Relaxed structures: BaGa on amorphous HfO2

The learned potential PET-MAD made the oxide and the electrode by melting and quenching. DFT then relaxed the atoms toward forces of 0.1 eV/Å.

A periodic stack of oxide and electrode (Ba15Ga14Hf42O84), relaxed in r2SCAN:
155
Lattice="10.5 0 0 0 10.5 0 0 0 25.7986" pbc="T T T"
Hf 3.944 6.019 0.191
O 8.816 3.333 0.269
Hf 5.397 0.47 0.396
O 1.14 2.465 0.855
O 6.937 9.515 0.919
Hf 6.89 7.366 0.965
O 0.152 8.076 1.091
O 8.97 0.971 1.53
O 0.554 4.953 1.501
O 3.369 4.524 1.575
O 5.515 6.033 1.58
O 3.03 7.182 1.668
O 1.811 10.305 1.698
O 4.607 9.823 1.902
Hf 10.353 9.944 1.947
O 5.962 1.467 2.224
O 8.562 6.789 2.152
Hf 1.887 3.527 2.413
Hf 0.032 6.575 2.479
Hf 3.034 9.005 2.737
O 6.517 7.953 2.921
Hf 6.666 9.96 3.033
Hf 8.957 2.184 3.152
Hf 4.078 5.838 3.154
O 8.884 9.179 3.266
O 2.872 2.09 3.509
O 1.099 8.06 3.517
O 0.199 3.228 3.649
O 10.413 0.683 3.71
Hf 4.873 2.054 3.815
O 5.133 4.095 3.882
O 2.204 5.101 3.864
O 4.113 7.763 4.042
O 7.824 0.919 4.127
O 7.964 3.665 4.156
O 9.649 5.987 4.248
Hf 8.062 7.403 4.153
O 5.208 0.126 4.422
O 2.417 10.026 4.558
Hf 1.382 1.43 5.072
O 7.217 9.114 5.108
O 6.572 6.329 5.18
Hf 9.727 4.203 5.342
Hf 9.098 10.228 5.323
Hf 1.322 8.574 5.448
Hf 6.41 4.234 5.557
O 9.72 8.241 5.686
O 5.74 2.285 5.756
Hf 2.6 4.984 5.849
Hf 4.737 7.106 5.849
O 10.043 2.213 5.853
O 2.439 2.916 6.056
O 0.561 10.35 6.199
Hf 6.039 0.023 6.292
O 2.575 7.212 6.353
O 0.623 5.106 6.482
O 8.197 4.449 6.662
O 4.632 5.105 6.672
O 7.952 0.291 6.889
O 5.062 8.85 6.901
Ba 9.463 6.594 7.866
Ba 9.094 2.061 8.302
Ba 3.669 2.711 8.518
Ba 3.657 8.894 9.207
Ga 0.957 0.605 10.229
Ba 6.388 1.065 11.4
Ga 3.109 0.87 11.609
Ba 0.68 3.724 12.038
Ga 1.431 9.123 11.956
Ga 9.736 0.715 12.17
Ba 9.002 7.736 12.305
Ga 3.914 3.014 12.67
Ga 4.064 9.143 12.751
Ba 6.182 5.279 13.465
Ga 8.583 2.563 13.924
Ga 6.364 8.873 13.872
Ga 8.33 10.476 14.106
Ba 1.914 6.847 14.244
Ba 1.509 0.63 14.707
Ga 3.191 3.845 14.878
Ga 9.275 4.855 14.931
Ga 4.374 8.777 15.418
Ba 5.574 1.603 15.638
Ga 0.929 4.038 16.131
Ba 7.805 8.431 17.036
Ga 2.65 2.541 17.258
Ba 4.064 5.825 17.375
Ba 8.606 3.497 18.154
O 6.114 2.12 18.505
Ba 3.622 9.419 18.503
O 8.57 0.485 18.876
O 6.226 9.306 19.117
O 10.415 5.181 19.277
Hf 4.325 2.857 19.387
O 7.902 7.071 19.41
Hf 1.377 3.83 19.589
Hf 6.726 0.644 19.698
O 3.153 4.844 19.666
O 4.965 7.052 19.687
Hf 10.211 0.399 19.985
O 10.415 2.395 20.05
Hf 9.637 6.658 20.32
O 4.701 0.881 20.429
O 1.68 10.306 20.385
O 2.703 2.426 20.537
O 5.538 4.299 20.482
Hf 6.527 7.962 20.638
O 9.862 8.895 20.699
Hf 4.184 5.86 21.119
O 8.68 4.191 21.176
O 7.214 1.812 21.26
Hf 1.434 8.444 21.393
Hf 3.056 0.779 21.586
O 1.05 4.009 21.748
O 2.467 6.743 21.664
O 7.043 9.809 21.664
Hf 6.877 3.719 21.812
O 9.738 0.744 21.885
O 8.105 7.379 22.035
O 3.247 9.294 22.105
Hf 9.906 2.869 22.191
O 0.031 6.636 22.179
O 5.2 7.379 22.275
Hf 9.031 9.244 22.622
O 3.599 4.66 22.724
O 5.419 2.564 23.01
Hf 6.657 0.884 23.105
Hf 1.594 5.462 23.08
O 0.594 9.139 23.068
O 7.097 5.04 23.294
O 2.634 1.543 23.414
O 8.063 2.614 23.482
O 9.915 4.445 23.62
Hf 8.858 6.253 23.658
Hf 4.196 8.443 23.777
O 8.211 -0.001 23.991
Hf 3.82 3.165 24.105
O 5.28 10.2 24.152
O 0.126 2.104 24.343
O 9.202 8.11 24.342
O 2.779 6.988 24.407
O 2.146 4.224 24.744
O 0.366 6.218 24.799
O 2.533 9.497 24.926
Hf 7.095 3.971 25.015
Hf 0.788 8.245 24.965
O 5.091 4.328 25.233
Hf 1.84 0.882 25.338
Hf 8.962 1.336 25.3
O 6.762 1.741 25.345
O 5.255 7.505 25.299
Hf 0.214 4.03 25.499
O 7.821 5.877 25.491
O 10.493 10.324 25.632
O 3.757 1.64 25.733

A periodic stack of oxide and electrode (Ba15Ga14Hf42O84), relaxed in r2SCAN:
155
Lattice="10.5 0 0 0 10.5 0 0 0 25.1505" pbc="T T T"
O 6.438 8.878 0.052
Hf 7.134 0.337 0.25
Hf 5.079 3.361 0.336
O 9.023 7.914 0.346
O 4.371 1.335 0.407
O 6.954 2.26 0.789
O 0.677 5.815 0.795
Hf 2.272 7.262 0.851
O 9.005 10.24 1.179
O 3.534 9.739 1.561
O 1.901 1.215 1.811
O 3.761 3.19 1.84
O 9.507 3.268 1.842
O 6.51 6.918 1.808
Hf 5.082 8.498 1.794
Hf 10.389 1.321 1.888
O 5.972 4.312 2.071
O 6.19 10.232 2.112
O 1.095 8.147 2.296
Hf 9.557 8.434 2.308
O 3.619 7.032 2.392
Hf 3.896 1.225 2.487
Hf 10.442 4.944 2.465
Hf 4.025 5.028 2.637
O 9.021 6.384 2.579
Hf 7.322 2.97 2.716
O 1.951 4.751 3.068
O 10.442 10.234 3.237
O 8.383 1.313 3.544
O 5.841 1.78 3.487
Hf 7.171 6.442 3.721
O 8.104 8.627 3.71
O 0.374 2.279 3.814
O 7.888 4.485 4.034
O 5.548 8.456 3.974
Hf 1.539 9.195 4.06
Hf 6.795 10.411 4.073
O 3.308 2.403 4.164
O 3.222 10.332 4.221
O 5.307 5.527 4.316
O 0.035 7.687 4.436
Hf 1.736 3.427 4.761
O 0.032 4.927 4.768
Hf 9.794 1.119 5.098
O 2.53 7.844 5.303
O 8.076 6.734 5.55
O 5.519 0.06 5.637
Hf 9.181 8.468 5.706
Hf 4.384 8.64 5.705
O 0.41 9.984 5.692
O 8.249 10.323 5.709
Hf 1.095 6.37 5.809
Hf 3.63 1.216 5.865
Hf 8.683 4.613 6.025
O 2.643 4.953 5.955
O 9.095 2.649 6.217
Hf 4.877 4.932 6.186
O 1.775 2.046 6.274
O 4.52 2.878 6.589
O 6.764 4.513 6.681
O 4.926 6.989 6.702
O 10.476 7.622 6.998
O 3.456 9.975 6.961
Ba 6.794 1.822 7.559
Ga 10.029 5.83 8.294
Ba 1.472 9.186 8.352
Ba 2.212 3.572 8.489
Ba 6.533 6.676 8.871
Ga 5.23 3.483 10.101
Ga 1.397 6.276 10.188
Ga 9.517 7.508 10.31
Ga 6.453 1.374 10.964
Ba 8.549 4.203 11.187
Ba 9.347 10.466 11.852
Ga 1.427 4.176 12.011
Ba 3.188 1.125 12.097
Ba 4.131 6.566 12.148
Ga 7.475 7.419 12.096
Ga 5.942 9.567 12.249
Ga 5.398 3.571 12.622
Ga 7.102 1.865 13.397
Ba 0.434 7.151 13.64
Ga 3.153 3.837 14.131
Ga 7.796 8.633 14.344
Ba 0.028 2.601 14.836
Ba 6.858 5.111 14.983
Ga 10.142 9.775 15.354
Ga 7.922 0.606 15.464
Ba 4.897 10.311 15.461
Ba 2.527 4.218 17.535
Ba 8.411 8.333 17.831
O 6.029 9.965 18.04
Ba 1.932 8.879 18.231
Hf 8.563 3.977 18.321
Hf 6.586 1.407 18.469
O 1.631 1.674 18.487
O 4.597 1.958 18.461
O 8.648 1.873 18.621
O 9.039 5.838 18.584
O 6.67 3.571 18.903
O 1.557 6.303 19.087
O 4.127 7.747 19.332
O 10.432 10.044 19.347
O 10.321 3.762 19.394
O 4.061 4.995 19.379
Hf 10.421 1.624 19.591
Hf 3.164 1.542 19.774
Hf 5.377 9.201 19.778
O 3.604 10.217 20.046
Hf 10.432 5.703 20.154
O 6.64 0.706 20.339
O 9.352 7.533 20.414
Hf 5.464 4.107 20.521
Hf 3.136 6.422 20.502
O 1.555 8.223 21.012
O 3.979 2.743 21.126
O 1.303 2.115 21.163
O 6.853 5.495 21.247
Hf 10.206 9.216 21.151
O 9.45 0.893 21.341
Hf 7.525 7.465 21.443
O 1.593 5.257 21.516
O 6.027 8.924 21.648
O 4.174 5.132 21.906
O 6.537 2.99 21.995
O 9.436 5.359 22.012
Hf 7.501 1.186 22.177
O 3.861 7.548 22.344
Hf 2.611 3.552 22.444
O 8.587 8.969 22.464
Hf 7.784 4.446 22.849
O 0.676 10.108 22.771
Hf 0.17 1.757 23.022
O 8.813 2.753 22.952
Hf 2.091 8.361 22.969
O 0.111 7.637 23.22
O 6.339 7.108 23.407
O 6.157 0.395 23.548
O 2.288 1.781 23.515
O 0.746 3.726 23.481
Hf 5.243 8.995 23.47
O 3.435 9.832 23.539
Hf 0.209 5.646 23.744
Hf 4.408 5.931 23.804
O 8.61 0.489 23.934
O 3.781 3.932 24.04
O 2.247 6.436 24.016
Hf 9.864 9.396 24.289
O 6.23 4.873 24.406
O 8.762 5.434 24.473
Hf 2.51 0.467 25.001
O 0.364 0.929 24.997
O 1.459 8.97 24.989
Hf 7.368 6.767 25.138
O 4.238 7.672 25.07

A periodic stack of oxide and electrode (Ba15Ga14Hf42O84), relaxed in r2SCAN:
155
Lattice="10.5 0 0 0 10.5 0 0 0 25.2951" pbc="T T T"
Hf 2.531 6.853 0.045
O 5.963 0.933 0.435
Hf 1.02 3.808 0.425
Hf 5.574 9.521 0.854
O 6.678 7.857 1.146
O 10.023 2.611 1.246
O 7.563 2.906 1.234
O 1.784 8.393 1.228
O 6.625 5.359 1.303
O 3.502 0.123 1.436
Hf 10.1 0.414 1.43
O 9.122 6.03 1.415
O 9.676 8.95 1.504
O 4.605 2.718 1.614
O 1.276 5.752 1.583
O 3.817 6.097 1.569
O 2.13 3.44 2.119
Hf 10.479 7.349 2.234
Hf 6.314 1.695 2.307
Hf 8.058 4.443 2.446
Hf 5.599 6.691 2.549
O 4.592 8.531 2.525
O 6.773 10.231 2.518
O 1.322 0.45 2.713
Hf 3.141 1.839 2.934
Hf 2.791 9.199 2.893
Hf 2.677 5.195 3.135
O 9.352 0.363 3.479
O 7.491 2.731 3.711
O 1.544 7.701 3.735
O 4.965 1.423 3.796
O 6.663 5.221 3.775
O 6.905 7.71 3.829
O 9.36 5.112 3.87
O 9.491 7.841 3.996
Hf 7.94 9.405 4.014
O 3.838 3.738 4.177
O 4.241 6.258 4.253
O 3.112 10.454 4.439
Hf 0.471 0.805 4.608
O 1.81 2.271 4.552
O 1.483 4.963 4.764
Hf 7.983 6.464 5.129
O 6.994 0.246 5.333
Hf 5.439 4.564 5.309
O 9.8 2.233 5.539
Hf 4.78 0.588 5.633
Hf 7.749 2.197 5.613
Hf 10.176 4.359 5.597
Hf 0.47 7.827 5.577
O 0.537 9.806 5.858
Hf 2.612 3.438 6.038
O 8.085 4.238 6.033
O 5.823 2.709 6.083
O 6.185 6.343 6.189
Hf 4.185 7.264 6.187
O 9.829 6.275 6.264
O 4.708 9.153 6.291
O 2.227 7.514 6.549
O 3.445 1.705 6.72
O 3.93 4.871 6.685
O 0.992 3.858 7.139
Ba 7.142 8.854 7.699
Ba 2.262 10.03 8.067
Ba 5.412 2.912 8.777
Ba 1.84 6.044 8.851
Ba 9.772 2.991 9.248
Ga 9.966 8.506 9.701
Ga 8.518 0.078 10.178
Ga 0.607 0.537 10.866
Ga 1.672 8.729 11.331
Ba 5.226 9.608 11.277
Ga 7.423 1.92 11.682
Ga 0.745 4.452 11.722
Ga 10.458 6.819 11.67
Ba 2.989 2.089 12.47
Ga 9.989 2.343 12.588
Ba 7.717 4.969 12.946
Ba 3.074 6.247 13.078
Ba 9.186 9.555 13.429
Ga 2.148 9.497 13.695
Ga 6.742 1.387 14.173
Ga 10.384 6.574 14.241
Ga 0.563 4.071 14.502
Ga 9.031 2.509 15.121
Ba 4.837 9.054 15.551
Ga 1.145 8.312 15.755
Ba 1.716 1.129 16.2
Ba 2.68 5.497 17.081
Ba 9.075 6.04 17.163
Ba 7.243 0.972 17.486
O 0.558 0.394 18.414
Hf 0.452 8.8 18.562
O 0.787 6.662 18.734
O 4.068 7.442 18.692
O 4.375 4.429 18.839
O 1.525 3.624 19.006
O 8.991 8.447 18.982
O 6.04 9.418 19.093
Hf 3.937 9.454 19.098
Hf 0.064 2.119 19.307
O 6.919 6.236 19.286
O 6.597 2.731 19.511
O 9.562 4.264 19.467
O 8.732 1.341 19.587
O 3.873 0.886 19.863
Hf 4.727 6.098 19.968
O 1.969 9.042 19.995
Hf 4.66 2.912 20.093
Hf 7.705 4.492 20.147
Hf 1.003 5.204 20.104
Hf 7.267 8.251 20.066
O 2.945 5.581 20.937
O 5.662 4.541 21.149
Hf 7.553 1.362 21.182
O 0.498 1.815 21.15
O 5.681 7.428 21.299
O 0.393 7.07 21.648
O 7.637 9.623 21.575
O 5.633 1.468 21.678
O 3.301 2.81 21.726
O 8.285 5.736 21.701
O 7.883 3.263 21.779
Hf 3.789 0.731 21.959
O 0.72 4.54 22.011
Hf 1.45 8.719 22.021
O 3.755 9.142 22.203
O 10.239 9.69 22.578
O 1.967 0.218 22.798
O 8.631 1.15 22.933
Hf 2.775 4.546 22.883
Hf 9.894 5.829 22.922
Hf 0.236 1.224 22.96
Hf 6.609 4.488 23.01
Hf 5.015 7.837 23.199
Hf 8.382 9.553 23.513
O 4.687 4.105 23.602
O 3.536 6.395 23.555
O 6.299 6.33 23.84
O 4.001 0.83 24.05
O 8.982 7.574 23.954
O 1.742 8.315 23.987
O 6.639 2.794 24.11
O 10.401 2.89 24.071
O 6.457 9.092 24.112
O 8.455 4.78 24.267
O 1.181 5.477 24.36
O 2.607 3.238 24.65
Hf 8.508 2.485 24.793
Hf 2.561 10.012 24.829
Hf 4.725 2.493 24.896
O 4.087 8.482 25.069
O 8.706 0.425 25.216
O 0.916 0.53 25.182
Hf 7.709 6.587 25.285

A periodic stack of oxide and electrode (Ba15Ga14Hf42O84), relaxed in r2SCAN:
155
Lattice="10.5 0 0 0 10.5 0 0 0 25.2276" pbc="T T T"
O 8.944 8.087 0.07
O 4.736 0.127 0.24
Hf 5.624 4.146 0.287
Hf 3.167 1.53 0.53
Hf 3.539 6.873 0.501
Hf 7.374 6.851 0.658
O 1.259 0.874 0.808
O 9.28 5.805 1.067
O 7.191 10.012 1.061
O 9.145 2.636 1.155
O 1.786 6.01 1.173
O 5.472 7.544 1.192
O 0.599 8.956 1.412
O 3.18 8.579 1.544
O 4.239 5.245 1.597
Hf 7.314 1.598 1.733
O 6.922 5.135 1.844
Hf 9.165 9.223 1.922
Hf 5.101 9.493 1.906
O 5.553 2.898 2.006
O 2.819 2.837 2.056
Hf 9.023 4.332 2.358
O 3.454 0.436 2.492
O 7.937 7.723 2.537
Hf 2.483 4.716 2.716
O 8.776 0.434 2.865
Hf 1.85 9.667 2.89
O 0.421 3.865 2.955
O 5.971 0.648 3.106
O 7.852 2.886 3.261
Hf 5.393 4.967 3.388
Hf 4.253 2.239 3.58
O 5.026 8.77 3.813
O 10.222 8.857 3.79
O 1.006 0.678 4.021
O 3.522 5.88 4.121
O 8.64 5.249 4.206
Hf 0.847 2.602 4.424
Hf 7.774 7.196 4.455
O 2.393 8.614 4.49
O 2.698 3.379 4.628
O 0.794 6.015 4.652
O 5.707 3.48 4.755
Hf 9.338 10.484 4.846
O 6.007 6.457 4.865
O 7.693 9.145 4.993
Hf 5.808 10.241 5.023
O 9.572 2.009 5.249
Hf 7.595 2.824 5.23
O 4.344 1.048 5.286
Hf 4.097 7.56 5.353
Hf 0.763 7.903 5.602
O 7.358 0.952 5.8
Hf 2.341 5.262 5.974
Hf 9.798 5.253 6.002
O 9.061 7.137 6.047
O 0.705 3.767 6.169
O 10.299 9.651 6.387
O 5.063 8.991 6.458
O 8.238 4.06 6.684
O 3.981 5.941 6.817
O 0.779 6.249 7.148
Ba 3.413 0.349 7.635
Ba 7.849 9.031 7.848
Ba 5.902 4.693 7.989
Ba 10.097 2.122 8.089
Ba 1.535 6.99 9.472
Ga 5.782 0.791 9.684
Ga 2.325 2.956 9.945
Ga 8.136 0.768 10.326
Ga 1.303 0.401 10.41
Ga 4.777 2.942 10.564
Ga 9.623 9.177 10.946
Ga 8.607 3.264 11.029
Ga 0.475 4.176 11.221
Ga 6.463 4.632 11.526
Ga 3.669 0.752 11.558
Ba 6.064 8.71 11.785
Ga 9.689 0.975 12.326
Ga 1.467 2.153 12.545
Ba 3.418 4.81 13.006
Ba 9.021 6.188 12.992
Ba 1.608 9.372 13.32
Ba 6.513 1.805 13.366
Ga 8.791 9.543 13.821
Ga 3.339 1.532 14.216
Ba 10.268 2.13 15.578
Ba 6.274 4.557 16.84
Ba 2.385 7.967 16.956
Ba 7.964 8.927 17.144
Ba 3.415 1.786 17.401
O 8.926 0.971 17.71
O 0.21 8.687 18.441
Hf 0.069 0.24 18.744
O 7.822 3.761 18.762
O 5.772 1.965 19.067
O 1.59 5.618 19.073
Hf 7.815 1.847 19.225
O 3.646 7.718 19.233
O 5.709 5.409 19.317
O 6.244 9.221 19.386
Hf 0.043 6.957 19.511
O 8.446 7.219 19.546
Hf 3.768 5.692 19.601
O 3.195 3.643 19.695
O 3.407 0.474 19.769
Hf 0.951 3.734 19.806
O 8.767 10.145 19.901
O 9.83 2.212 20.115
Hf 7.63 5.287 20.131
Hf 4.417 9.274 20.237
O 9.769 5.072 20.251
Hf 4.465 2.196 20.607
O 0.756 0.103 20.652
Hf 7.514 8.607 20.796
O 0.898 7.409 21.148
O 7.495 1.419 21.227
Hf 9.511 0.717 21.608
O 3.836 6.086 21.638
O 6.994 6.652 21.555
O 1.063 3.989 21.769
O 7.798 4.125 21.821
O 3.003 9 21.788
Hf 2.275 0.414 21.935
O 4.551 0.506 21.905
O 2.792 2.312 21.914
O 5.622 8.652 21.863
O 5.276 3.249 22.127
O 8.625 9.465 22.381
Hf 9.717 4.447 22.471
Hf 2.279 7.22 22.512
Hf 6.959 2.431 22.907
Hf 5.622 6.653 23.038
O 0.509 0.539 23.122
O 9.136 2.269 23.115
O 9.716 6.264 23.124
Hf 2.999 3.84 23.314
Hf 4.788 9.82 23.524
O 6.574 0.451 23.572
O 1.946 5.574 23.723
O 3.989 7.82 23.891
O 2.788 10.48 23.98
O 4.409 5.305 24.193
O 1.252 7.937 24.169
O 6.539 8.163 24.171
Hf 7.911 9.627 24.268
O 10.247 4.187 24.449
O 6.821 5.566 24.415
O 1.834 2.746 24.508
O 4.262 2.856 24.662
Hf 10.366 2.197 24.843
Hf 0.932 9.812 24.783
Hf 0.189 6.186 24.869
O 6.95 2.684 24.993
O 9.5 0.117 25.137

A periodic stack of oxide and electrode (Ba15Ga14Hf42O84), relaxed in r2SCAN:
155
Lattice="10.5 0 0 0 10.5 0 0 0 25.9835" pbc="T T T"
Hf 5.251 3.853 0.094
Hf 4.663 10.268 0.102
Hf 0.977 1.475 0.315
Hf 10.216 8.713 0.654
O 9.481 2.215 0.845
O 8.136 5.154 0.812
Hf 7.58 1.184 0.993
O 5.416 1.772 1.132
O 0.922 10.235 1.305
O 8.757 9.933 1.443
O 1.051 5.099 1.668
O 6.727 7.089 1.694
O 1.293 7.813 1.72
O 3.731 9.69 1.823
O 6.357 10.034 1.89
O 5.48 4.497 1.99
O 9.347 7.46 2.046
O 1.155 2.357 2.181
O 7.596 2.813 2.413
Hf 7.255 5.298 2.656
Hf 7.721 8.577 2.764
Hf 9.733 2.98 2.884
Hf 2.04 9.268 2.917
Hf 0.302 6.45 2.989
Hf 5.444 2.727 3.085
O 3.855 1.328 3.288
O 9.236 4.868 3.364
Hf 5.049 10.205 3.431
Hf 2.252 2.362 3.865
O 1.29 0.353 4.079
O 3.829 3.67 4.127
O 7.662 6.706 4.06
O 1.275 7.824 4.248
O 6.221 1.227 4.295
O 9.085 1.761 4.272
O 3.625 9.035 4.318
O 8.743 9.438 4.33
O 6.229 8.797 4.402
O 6.485 3.98 4.487
O 0.729 3.518 4.559
Hf 10.163 0.315 5.266
Hf 8.84 5.727 5.436
Hf 7.457 2.349 5.64
Hf 4.452 7.962 5.839
Hf 4.604 4.171 5.899
O 5.004 6.079 6.034
Hf 7.583 9.023 5.986
O 8.788 3.777 6.213
Hf 0.761 7.52 6.268
O 8.02 0.488 6.49
O 10.295 9.25 6.504
O 0.248 1.635 6.642
Hf 0.733 3.593 6.702
O 2.765 3.978 6.727
O 0.113 5.597 6.748
O 8.318 7.26 6.651
O 2.727 7.59 6.701
O 5.783 2.783 6.769
O 5.709 9.039 6.939
Ba 4.929 0.892 8.298
Ba 9.696 0.363 8.824
Ba 8.872 5.966 9.027
Ba 3.163 5.79 9.059
Ga 0.88 8.012 9.57
Ga 0.761 3.351 9.866
Ga 7.098 1.45 10.796
Ga 8.946 3.06 11.047
Ga 5.248 3.156 11.299
Ga 2.789 3.069 11.357
Ga 9.715 8.399 11.412
Ga 7.246 4.762 11.799
Ga 1.953 8.03 11.758
Ga 7.394 7.29 12.044
Ga 7.833 9.894 12.148
Ba 4.569 10.129 12.38
Ba 0.496 0.896 12.481
Ba 0.182 5.329 12.767
Ba 4.421 5.861 13.409
Ga 3.454 2.52 14.056
Ba 7.097 2.326 14.188
Ba 1.492 8.826 15.145
Ba 7.57 8.558 15.425
Ga 1.227 1.882 15.497
Ga 1.937 4.272 15.529
Ba 9.156 5.035 16.95
Ba 4.032 1.305 17.669
O 8.102 7.326 17.734
Ba 10.051 1.573 18.329
Ba 2.983 6.473 18.409
O 6.851 5.116 18.487
O 0.427 6.336 18.786
Hf 9.643 7.967 18.796
O 5.434 2.729 19.44
O 9.222 3.937 19.439
Hf 6.946 6.872 19.545
O 10.119 9.747 19.659
Hf 7.22 3.71 19.848
O 7.703 8.816 19.774
O 1.841 1.429 19.923
O 5.037 7.415 19.925
O 7.673 1.393 20.023
O 2.393 8.698 19.988
O 4.809 10.394 20.082
O 8.979 6.667 20.32
Hf 10.433 5.252 20.466
O 2.166 5.023 20.616
Hf 1.319 10.138 20.845
Hf 5.651 1.435 20.911
Hf 8.43 10.236 20.948
O 6.877 5.412 21.009
Hf 4.132 8.797 21.105
Hf 2.3 2.94 21.202
O 0.327 3.427 21.601
O 10.071 0.751 21.694
O 4.059 2.198 21.931
O 6.747 3.104 21.955
O 2.842 10.302 22.195
O 0.372 6.202 22.307
O 6.979 0.425 22.392
Hf 2.442 5.863 22.541
O 8.527 8.791 22.549
O 0.61 8.975 22.452
O 4.516 5.899 22.632
O 2.964 7.839 22.72
O 5.266 8.939 22.792
Hf 6.295 5.085 22.879
Hf 0.048 2.028 23.079
O 2.57 3.984 23.137
Hf 9.989 7.639 23.447
O 6.581 7.106 23.685
Hf 6.854 2.015 23.826
O 8.816 2.699 23.776
Hf 7.001 9.25 23.785
Hf 1.945 9.693 23.919
Hf 3.475 2.32 23.961
O 5.343 3.514 23.986
O 7.843 5.147 24.231
Hf 4.47 7.42 24.191
O 5.08 0.996 24.401
O 0.353 0.534 24.521
O 2.702 6.215 24.664
O 0.704 8.336 24.893
O 10.351 5.622 25.032
O 7.491 0.388 25.067
O 0.65 3.191 25.091
O 8.643 8.071 25.142
O 3.439 8.984 25.081
Hf 9.082 4.007 25.348
O 2.744 0.904 25.354
O 5.342 5.799 25.473
O 5.859 8.65 25.477
O 7.146 2.91 25.699
Hf 1.624 4.956 25.739
Hf 7.202 6.685 25.689
O 3.292 3.538 25.787

A periodic stack of oxide and electrode (Ba15Ga14Hf42O84), relaxed in r2SCAN:
155
Lattice="10.5 0 0 0 10.5 0 0 0 25.482" pbc="T T T"
O 9.699 0.232 0.118
O 6.823 0.764 0.116
O 4.032 3.498 0.213
Hf 8.29 5.486 0.232
Hf 2.423 7.513 0.205
Hf 2.874 1.734 0.373
O 1.729 5.401 0.57
Hf 6.186 2.894 0.849
Hf 5.229 10.251 0.922
O 8.205 3.582 1.012
O 6.47 8.664 1.115
O 3.793 6.331 1.246
Hf 5.751 6.662 1.262
O 0.958 8.204 1.335
O 8.891 8.637 1.345
O 3.761 8.866 1.331
O 9.849 5.607 1.433
O 1.848 0.423 1.6
Hf 10.404 3.587 1.635
O 4.627 1.528 1.726
O 1.956 2.919 1.774
Hf 10.385 9.971 1.915
O 5.392 4.439 2.248
Hf 3.244 4.544 2.156
O 7.427 6.117 2.189
O 10.243 1.734 2.485
O 6.822 2.365 2.831
Hf 0.395 6.677 2.955
Hf 7.497 8.725 2.95
O 1.028 4.675 3.092
O 5.701 10.112 3.06
O 8.564 10.419 3.061
O 5.465 7.5 3.239
Hf 3.884 8.798 3.398
Hf 1.825 1.481 3.456
Hf 7.085 4.416 3.543
O 2.188 7.67 3.666
O 9.461 7.939 3.676
O 3.481 2.789 3.758
O 0.659 10.232 3.938
Hf 5.357 1.52 4.005
O 3.495 5.342 4.018
O 8.87 3.547 4.095
O 3.37 0.18 4.171
Hf 9.034 1.499 4.233
O 0.61 2.359 4.865
O 5.816 3.581 4.914
Hf 0.19 4.513 5.032
O 7.144 5.88 5
O 7.222 8.534 5.005
O 7.143 1.057 5.195
Hf 8.918 6.854 5.339
Hf 3.88 3.909 5.446
Hf 2.478 6.646 5.464
O 4.14 8.423 5.483
Hf 5.77 7.144 5.826
Hf 0.519 9.519 5.853
O 9.478 0.489 5.992
O 4.295 1.877 6.074
O 1.984 4.634 6.19
O 9.595 5.326 6.508
O 4.338 5.777 6.453
O 9.361 8.473 6.541
Hf 7.721 9.914 6.493
Hf 3.93 10.417 6.455
O 1.526 7.91 6.596
O 1.799 0.154 6.84
O 5.768 10.167 7.125
O 6.76 7.527 7.426
Ba 0.357 2.273 7.728
Ba 6.369 2.447 7.853
Ba 8.967 6.684 8.848
Ba 2.967 5.388 8.949
Ga 8.558 0.007 9.203
Ba 5.735 8.903 9.499
Ba 1.823 9.973 9.624
Ga 3.917 2.185 9.972
Ga 8.464 3.582 10.561
Ga 5.456 4.1 10.945
Ga 9.757 1.279 11.064
Ga 1.41 2.874 11.088
Ga 9.085 9.179 11.232
Ga 0.01 5.005 11.578
Ga 0.295 7.604 12.085
Ga 3.623 2.779 12.537
Ba 6.59 1.183 12.642
Ba 3.185 6.219 12.889
Ga 9.353 2.955 13.038
Ba 7.583 5.88 13.024
Ba 1.134 0.081 13.677
Ga 1.259 3.609 13.845
Ga 3.973 1.979 14.856
Ba 0.545 6.171 15.817
Ga 1.714 2.512 16.244
Ba 8.722 2.916 16.517
Ba 4.074 10.015 17.115
Ba 4.744 4.19 17.222
O 10.315 6.593 18.322
O 7.179 4.417 18.433
Hf 8.211 6.168 18.542
O 7.827 8.145 18.547
Ba 10.109 9.418 18.571
O 3.028 0.889 18.922
Hf 1.467 2.213 19.133
O 5.423 10.008 19.482
O 5.08 2.989 19.572
O 1.537 4.212 19.598
O 10.167 1.597 19.735
O 6.379 6.421 19.76
Hf 0.59 6.091 20.125
Hf 6.637 8.511 20.145
Hf 4.53 1.18 20.309
Hf 6.26 4.458 20.415
O 9.129 5.552 20.352
O 8.523 10.004 20.539
O 7.845 3.335 20.874
O 0.144 7.899 20.886
O 2.566 2.215 20.983
O 2.569 6.216 20.969
Hf 8.553 1.444 21.206
O 6.527 1.189 21.429
Hf 2.601 4.145 21.45
O 2.607 9.157 21.536
O 5.142 7.928 21.656
O 4.623 4.316 21.799
O 7.772 7.943 21.751
O 0.577 4.859 22.035
Hf 8.95 4.575 22.133
Hf 9.549 9.004 22.1
O 4.295 0.706 22.289
O 7.013 5.331 22.439
Hf 3.24 7.52 22.357
O 0.418 0.016 22.629
O 9.54 2.669 22.611
Hf 2.589 10.436 23.034
Hf 6.44 7.284 23.114
O 8.362 0.457 23.188
Hf 6.063 0.796 23.393
O 2.706 4.084 23.498
O 4.617 6.447 23.797
O 1.759 6.76 23.82
Hf 4.794 4.385 23.898
O 9.307 8.386 23.933
O 6.32 9.278 23.904
Hf 10.205 1.38 24.04
O 9.406 5.276 24.034
O 6.004 2.72 24.07
O 2.968 8.833 24.128
Hf 0.996 4.967 24.211
O 1.741 1.377 24.253
O 4.213 0.568 24.796
O 7.222 7.081 25.022
Hf 8.093 9.345 25.129
O 0.175 3.165 25.172
O 6.221 4.888 25.428
